Ba3Zn2O5 (Immm)

Ba3Zn2O5 was built from Ba3Cu2O5 (Immm; itself a constructed crystal) by replacing Cu by Zn.

How was it computed?
We optimised the atoms and lattice with plane-wave r2SCAN in VASP, keeping the symmetry. We then ran the hybrid HSE06 (VASP) on the result. For comparison we relaxed it with PBEsol (Quantum ESPRESSO) and the machine-learned potential CHGNet 0.3.0.

Computing times, on virtual CPUs of a shared Intel Xeon server
Method | k-points | One run
r2SCAN (VASP) | 8×8×8 | not given
PBEsol (Quantum ESPRESSO) | 8×8×8 | 3.7 min on 8 CPUs
HSE06 (VASP) | 4×4×4 | not given
CHGNet 0.3.0 | n/a | under 1 s on 1 CPU
One run is the wall time to compute the 10-atom cell from scratch, at fixed geometry with those k-points, plus any analysis of its bands, orbitals and charges, which differs between methods.

A machine-learned potential finds that this structure, once disturbed, distorts and gains at least 46 meV per atom.

Where are the atoms?
data_Ba3Zn2O5
_symmetry_space_group_name_H-M 'Immm'
_symmetry_Int_Tables_number 71
_cell_length_a 3.728
_cell_length_b 4.226
_cell_length_c 21.407
_cell_angle_alpha 90
_cell_angle_beta 90
_cell_angle_gamma 90
loop_
_atom_site_label
_atom_site_fract_x
_atom_site_fract_y
_atom_site_fract_z
O1 0 0 0.5
O2 0 0 0.3134
O3 0.5 0 0.0952
Zn1 0 0 0.4059
Ba1 0 0 0
Ba2 0 0 0.186

Zn has 4 O at 1.98 to 2.11 Å.

What is known of its stability?
At 0 K, CHGNet 0.3.0 finds it unstable, with imaginary vibration at the zone centre (down to 122i cm⁻¹).

What does the calculation predict?
Property | Method and value
Band gap (eV) | r2SCAN gives 0.62, HSE06 gives 1.51, PBEsol gives 0.27
Formation energy (eV/atom) | r2SCAN gives −2.256, PBEsol gives −2.061
Volume per atom (Å³) | r2SCAN gives 16.86, PBEsol gives 16.60, CHGNet 0.3.0 gives 17.40

In r2SCAN the gap is nearly direct; the valence edge is mainly O p and Zn d.